Relaxed structures from a DFT study of a Si dangling bond (backed by three Si) near the interface of Al2O3 on Si(001)

They can include metastable forms and reference structures, such as a clean host or a free molecule. Learned potentials proposed many of the starting structures, and made any amorphous part.

A periodic cell (Al108H7O186Si208, charge -1), relaxed in HSE06:
509
Lattice="10.8885 10.8885 0 -10.8885 10.8885 0 0.0498 0.3116 31.9149" pbc="T T T"
O 1.434 4.232 0.074
O -6.867 7.086 0.133
O 4.02 7.081 0.121
O 1.442 15.116 0.08
Si 7.841 8.668 0.309
Si 0.227 5.289 0.544
Si -5.793 5.916 0.542
Si 5.136 5.947 0.545
Si 6.091 10.333 0.467
Si -4.889 10.427 0.51
Si 0.233 16.177 0.54
Si -2.525 2.563 0.559
Si -2.513 13.475 0.555
Si -0.225 0.414 0.694
Si 2.548 3.184 0.731
Si -7.866 8.242 0.732
Si 3.046 8.247 0.735
Si -3.16 8.771 0.668
Si -0.191 11.342 0.691
Si 2.554 14.066 0.727
Si -4.096 6.974 1.85
Si 1.381 6.955 1.817
Si 6.845 7.077 1.772
Si 9.39 9.652 1.817
Si -4.018 12.23 1.843
Si 6.867 12.18 1.823
Si 1.361 17.85 1.822
Si -1.335 4.158 1.884
Si -1.397 9.708 1.898
Si -1.339 15.07 1.887
Si 1.403 1.542 1.971
Si 4.11 4.355 1.98
Si -6.591 9.673 2.006
Si 4.346 9.673 1.983
Si 1.426 12.432 1.988
Si 4.107 15.222 1.994
Si 5.533 13.708 3.14
Si -2.721 16.521 3.133
Si -0.009 19.234 3.145
Si -2.692 5.59 3.171
Si 0.036 8.316 3.182
Si -8.059 11.046 3.24
Si 2.859 11.023 3.228
Si -5.378 13.734 3.154
Si -0.003 2.857 3.338
Si 2.708 5.659 3.322
Si 8.219 11.013 3.333
Si -0.005 13.752 3.329
Si 2.702 16.548 3.313
Si -5.355 8.269 3.381
Si 5.553 8.255 3.359
Si -2.686 11.034 3.358
Si -4.039 4.211 4.543
Si -9.49 9.671 4.537
Si -4.034 15.124 4.528
Si -1.341 17.854 4.541
Si 1.379 4.249 4.645
Si -1.335 6.96 4.562
Si 1.423 9.676 4.552
Si -6.737 12.43 4.595
Si 4.159 12.423 4.589
Si 1.377 15.139 4.646
Si -1.338 1.499 4.684
Si -6.792 6.96 4.679
Si 4.106 6.97 4.671
Si -4.012 9.646 4.708
Si 6.88 9.644 4.688
Si -1.328 12.398 4.692
Si -5.397 5.56 5.948
Si 5.489 5.566 5.944
Si 0.069 0.131 5.96
Si -2.698 2.896 5.984
Si 2.769 2.878 5.967
Si 0.019 5.618 5.975
Si -8.153 8.345 5.976
Si -2.644 8.287 6.014
Si 2.747 8.339 5.985
Si 0.074 11.016 5.963
Si 5.493 11.046 5.98
Si -5.404 11.054 5.988
Si -2.705 13.797 5.975
Si 2.773 13.762 5.959
Si 0.011 16.515 5.962
Si -2.646 19.177 6.003
Si 1.412 1.5 7.326
Si 4.134 4.231 7.319
Si -1.332 4.252 7.339
Si -4.043 6.924 7.331
Si 6.848 6.927 7.325
Si 1.395 6.972 7.34
Si -6.781 9.69 7.337
Si -1.28 9.672 7.337
Si 4.115 9.691 7.338
Si 9.606 9.669 7.332
Si -4.041 12.418 7.346
Si 1.416 12.391 7.326
Si 6.846 12.41 7.348
Si -1.33 15.144 7.333
Si 4.131 15.115 7.319
Si 1.392 17.859 7.334
Si 0.036 2.867 8.681
Si -2.679 5.597 8.714
Si 2.779 5.596 8.676
Si -5.405 8.312 8.678
Si 0.055 8.33 8.713
Si 5.487 8.311 8.678
Si -8.133 11.035 8.708
Si -2.652 11.042 8.682
Si 2.759 11.034 8.707
Si 8.238 11.038 8.682
Si -5.412 13.777 8.697
Si 0.036 13.757 8.677
Si 5.477 13.774 8.695
Si -2.68 16.486 8.71
Si 2.777 16.485 8.673
Si 0.055 19.219 8.709
Si 1.407 4.234 10.022
Si -1.321 6.988 10.05
Si -4.018 9.672 10.027
Si 6.872 9.67 10.029
Si -6.765 12.403 10.034
Si 4.123 12.403 10.034
Si 1.407 15.122 10.021
Si -1.32 17.875 10.046
Si -1.314 1.509 10.078
Si -4.04 4.232 10.06
Si -6.751 6.944 10.056
Si 4.14 6.946 10.057
Si -9.491 9.68 10.088
Si 1.4 9.681 10.088
Si -1.313 12.4 10.077
Si -4.038 15.122 10.059
Si -2.707 2.862 11.431
Si 2.748 2.853 11.384
Si -5.351 5.616 11.434
Si 0.05 5.617 11.362
Si -8.121 8.298 11.414
Si -2.675 8.328 11.436
Si 2.768 8.299 11.415
Si 8.215 8.326 11.435
Si -5.361 11.068 11.358
Si 5.528 11.068 11.357
Si 2.747 13.742 11.383
Si -2.707 13.752 11.431
Si -5.35 16.504 11.434
Si 0.05 16.506 11.361
Si 0.033 0.145 11.469
Si 0.034 11.034 11.469
Si -1.343 4.294 12.696
Si -6.698 9.689 12.665
Si 4.191 9.69 12.665
Si -6.723 15.072 12.687
Si 4.164 15.072 12.687
Si -1.342 15.183 12.696
Si 1.407 1.523 12.807
Si 1.387 6.938 12.774
Si -3.983 6.968 12.846
Si -1.363 9.689 12.844
Si 9.526 9.688 12.844
Si -4.054 12.378 12.826
Si 1.407 12.412 12.807
Si 6.834 12.378 12.826
Si 1.386 17.826 12.774
Si -3.982 17.856 12.847
Si 2.828 5.524 14.004
Si 2.827 16.412 14.004
Si -0.046 2.946 14.052
Si -5.358 8.425 14.099
Si 5.531 8.425 14.099
Si -8.023 10.995 14.054
Si 2.866 10.995 14.055
Si -0.046 13.835 14.053
Si -2.604 5.574 14.217
Si -0.006 8.281 14.157
Si -5.433 13.76 14.161
Si 5.456 13.76 14.161
Si -2.603 16.462 14.218
Si -0.005 19.169 14.157
Si -2.735 11.044 14.268
Si 8.154 11.043 14.268
Si -6.729 6.969 15.258
Si 4.16 6.969 15.258
Si 1.445 4.193 15.355
Si -9.438 9.67 15.353
Si 1.451 9.67 15.354
Si 1.445 15.082 15.355
Si -1.387 1.659 15.514
Si -6.784 12.371 15.549
Si -1.388 12.548 15.515
Si -4.044 15.088 15.523
Si 6.845 15.088 15.523
Si 4.105 12.371 15.55
Si -1.284 6.946 15.674
Si -4.115 9.691 15.706
Si 6.774 9.691 15.706
Si -1.284 17.834 15.674
Si -10.417 11.492 16.392
Si 0.471 11.493 16.391
Si -5.182 5.905 16.638
Si 5.707 5.906 16.639
Si 2.681 8.134 16.612
Si -8.73 13.177 16.558
Si 2.158 13.177 16.558
Si 2.68 19.022 16.611
Si 0.524 5.807 16.753
Si 0.523 16.696 16.753
Si -2.908 8.109 17.018
Si -2.929 13.619 17.041
Si 7.961 13.619 17.04
Si -2.907 18.998 17.019
O 1.574 7.019 17.143
Si -5.288 11.329 17.085
Si 5.602 11.329 17.085
O 1.574 17.908 17.143
O -4.032 6.92 17.275
O -4.032 17.809 17.276
O -3.918 12.276 17.504
O 6.972 12.276 17.504
H 0.163 0.311 17.822
H 4.933 5.348 17.764
O -7.301 8.713 17.8
O 3.588 8.712 17.801
H 0.161 11.202 17.82
H 4.933 16.235 17.763
O 2.176 2.36 18.221
O 0.441 5.048 18.204
O 2.176 13.249 18.221
O 0.439 15.938 18.204
O -2.367 8.758 18.388
O 8.524 8.758 18.388
O -2.601 3.349 18.47
O -2.603 14.236 18.472
O -5.689 11.272 18.72
O 5.201 11.273 18.72
Al 1.06 3.629 19.247
Al 1.057 14.518 19.247
O -9.403 10.036 19.294
O 1.482 10.037 19.292
Al -9.28 11.745 19.281
Al 1.609 11.746 19.281
Al -3.863 11.778 19.404
Al 7.027 11.778 19.404
Al -7.163 8.266 19.457
Al 3.728 8.264 19.458
O 2.495 4.668 19.611
O -5.465 7.606 19.623
O 5.425 7.605 19.625
O -2.106 11.494 19.606
O 8.784 11.495 19.606
O 2.492 15.556 19.612
O 0.343 2.053 19.683
O 0.341 12.942 19.681
Al 1.156 6.047 19.755
O -5.485 15.591 19.833
O 5.4 15.592 19.83
Al 1.154 16.936 19.756
O -2.974 5.609 19.866
Al -2.245 9.63 19.93
Al 8.645 9.63 19.931
O -2.972 16.497 19.869
O 2.241 7.476 20
O 2.24 18.364 20
Al -3.248 3.771 20.145
Al -4.636 6.148 20.058
O -0.201 7.204 20.098
Al -3.25 14.66 20.147
Al -4.633 17.037 20.061
O -0.201 18.093 20.101
O -3.982 10.162 20.303
O 6.909 10.162 20.302
O -4.307 13.185 20.312
O 6.583 13.187 20.309
Al 0.852 8.782 20.36
Al -6.445 11.106 20.405
Al 4.445 11.106 20.405
Al 0.852 19.671 20.362
O -7.989 11.95 20.496
O 2.899 11.947 20.496
Al -1.054 1.595 20.631
Al 3.9 4.426 20.59
O 0.268 4.677 20.57
Al -1.055 12.484 20.629
Al 3.898 15.314 20.59
O 0.264 15.566 20.57
Al -1.77 6.627 20.707
O -6.604 9.412 20.684
O 4.286 9.412 20.685
Al -1.769 17.514 20.712
O -0.726 9.619 20.813
O -0.725 20.51 20.813
Al -4.868 8.723 20.967
Al 6.023 8.723 20.967
O -2.814 8.103 21.085
O -2.813 18.991 21.087
O -1.818 3.125 21.159
O -1.819 14.012 21.16
O -6.752 13.919 21.639
O 4.136 13.917 21.636
O -4.774 6.601 21.803
O 6.117 6.601 21.806
O -5.654 11.619 21.914
O 5.239 11.618 21.912
O -0.271 0.923 22.042
O 3.413 5.494 22.018
O -0.269 11.81 22.038
O 3.412 16.382 22.017
Al -0.445 4.434 22.146
O 1.373 9.2 22.118
Al -8.076 12.792 22.056
Al 2.809 12.793 22.055
Al -5.032 13.385 22.067
Al 5.857 13.384 22.064
O -3.954 14.938 22.057
O 6.935 14.939 22.054
Al -0.445 15.318 22.148
O 1.373 20.089 22.119
O -1.8 5.685 22.233
O -1.8 16.571 22.236
O 1.53 3.115 22.374
O 1.528 14.005 22.371
Al -0.25 10.028 22.521
Al -0.251 20.917 22.524
O -4.677 9.137 22.732
O 6.217 9.137 22.732
Al 4.662 6.46 22.767
Al 4.66 17.349 22.766
Al -2.683 8.437 22.89
Al 8.206 8.438 22.894
Al -4.223 10.928 22.91
Al 6.671 10.929 22.91
O -3.52 12.553 22.906
O 7.371 12.554 22.903
Al -2.557 3.116 22.966
Al 2.178 4.638 22.983
Al -2.559 14.004 22.968
Al 2.177 15.526 22.982
Al -3.662 5.568 23.104
O 0.725 5.601 23.055
Al -3.661 16.457 23.107
O 0.724 16.487 23.056
O -0.893 8.297 23.187
O -2.543 10.21 23.249
O -0.894 19.183 23.185
O -6.905 7.96 23.262
O 3.986 7.962 23.261
O 8.352 10.21 23.255
O -8.714 11.776 23.327
O 2.173 11.776 23.326
O -0.812 3.162 23.434
Al -8.463 8.762 23.414
Al 2.43 8.764 23.413
O -0.814 14.045 23.436
Al 0.433 1.799 23.508
Al 0.429 12.681 23.512
Al 0.02 6.985 23.952
O -3.236 7.145 23.96
O -5.589 13.611 23.974
O 5.302 13.613 23.968
O -5.398 16.446 23.998
O 5.49 16.446 23.995
Al 0.017 17.872 23.953
O -3.234 18.034 23.965
O -0.152 10.824 24.241
O -0.142 21.706 24.244
O -2.921 4.345 24.305
Al -5.91 9.174 24.278
Al 4.983 9.176 24.278
O -2.923 15.232 24.307
O 2.995 4.125 24.434
O 2.996 15.011 24.43
O -5.159 10.824 24.495
O 5.735 10.825 24.493
O 1.47 7.837 24.577
O 1.468 18.722 24.577
O -7.686 9.755 24.715
O 3.208 9.759 24.711
Al -6.134 15.081 24.714
Al 4.755 15.081 24.711
Al -1.762 10.478 24.837
Al 9.134 10.479 24.844
Al -8.741 11.329 25.087
Al 2.16 11.331 25.087
Al -5.807 12.306 25.098
Al 5.09 12.309 25.094
O 1.053 2.054 25.288
O 1.057 12.937 25.289
O -0.621 6.141 25.359
O -0.627 17.03 25.358
Al -2.007 5.054 25.596
O -5.179 8.286 25.645
O 5.708 8.286 25.645
Al -2.014 15.946 25.598
Al -3.49 7.674 25.652
Al 7.399 7.677 25.659
O -2.337 9.04 25.691
O 8.552 9.045 25.7
O -7.437 12.455 25.694
O 3.46 12.459 25.691
Al 2.331 3.149 25.858
Al 2.331 14.039 25.855
Al 2.004 8.429 26.205
O -2.352 11.479 26.188
O 8.553 11.492 26.186
Al 2 19.319 26.204
O -3.157 6.091 26.44
O -9.443 10.217 26.442
O 1.449 10.216 26.438
O -3.163 16.979 26.445
O -6.392 15.22 26.488
O 4.495 15.222 26.484
O 1.859 4.897 26.568
O -5.013 12.894 26.576
O 5.888 12.903 26.566
O 1.855 15.788 26.559
O -1.012 4.212 26.814
O 3.472 7.428 26.761
O -1.016 15.098 26.81
O 3.473 18.317 26.76
Al 0.287 5.732 26.921
Al 0.282 16.624 26.921
Al 3.404 5.694 27.073
Al 3.396 16.583 27.064
O 0.802 7.511 27.18
Al -3.534 12.251 27.195
Al 7.362 12.25 27.191
O 0.803 18.397 27.177
Al -5.696 8.104 27.42
Al 5.196 8.106 27.424
Al 8.231 9.747 27.369
Al -2.66 9.752 27.352
O -3.629 8.278 27.662
O 7.255 8.274 27.66
Al -6.154 13.749 27.694
Al 4.739 13.746 27.685
O -8.137 13.769 27.735
O 2.747 13.77 27.728
Al -10.467 10.848 27.763
Al 0.422 10.85 27.755
O -0.948 9.719 27.934
O -0.945 20.603 27.945
Al -1.205 2.97 28.005
Al -1.209 13.861 28.002
Al -3.263 6.579 28.166
O -3.83 10.876 28.227
O 7.057 10.876 28.218
O -2.92 13.529 28.184
O 7.972 13.528 28.185
Al -3.264 17.471 28.175
O -0.262 1.511 28.341
O -5.222 6.538 28.262
O 5.66 6.536 28.264
O -0.264 12.401 28.335
O -6.186 9.418 28.384
O 4.698 9.423 28.377
O -1.446 6.881 28.532
Al -0.249 8.131 28.473
O -1.435 17.757 28.513
Al -0.244 19.015 28.479
O 0.521 5.222 28.682
O 0.523 16.1 28.676
O 3.328 5.268 28.847
O -6.451 12.238 28.79
O 4.44 12.237 28.768
O 3.329 16.156 28.839
Al 1.913 4.189 28.859
O -9.078 10.943 28.944
O 1.807 10.943 28.942
Al 1.917 15.074 28.852
Al -8.18 12.432 28.961
Al 2.716 12.428 28.953
O -5.275 14.666 28.962
O 5.616 14.664 28.957
Al -5.428 10.744 29.137
Al 5.464 10.741 29.143
O -2.917 5.218 29.288
O -2.913 16.105 29.29
Al 5.01 5.401 29.431
Al 5.013 16.284 29.418
Al -3.594 14.525 29.54
Al 7.298 14.52 29.54
Al -1.066 5.403 29.626
Al -1.063 16.292 29.62
O -0.973 3.509 29.684
O -0.974 14.394 29.683
O 0.6 19.481 29.848
O 1.651 2.699 29.887
O 0.556 8.612 29.862
O 1.658 13.584 29.883
Al -0.03 2.072 30.199
Al -0.022 12.964 30.183
Al -9.485 9.947 30.391
Al 1.405 9.947 30.389
O -5.177 10.905 30.852
O 5.67 10.935 30.853
O -10.484 11.324 31.044
O 0.404 11.33 31.043
O -5.367 16.447 31.045
O 5.514 16.455 31.037
O -0.587 6.005 31.174
H -2.684 8.705 31.203
O -3.341 14.046 31.159
O 7.547 14.065 31.164
O -0.568 16.882 31.162
O -8.277 9.605 31.52
O 2.598 9.597 31.525
H -7.496 13.749 31.558
H 3.399 13.745 31.555
O -1.098 1.987 31.886
O -1.092 12.885 31.893
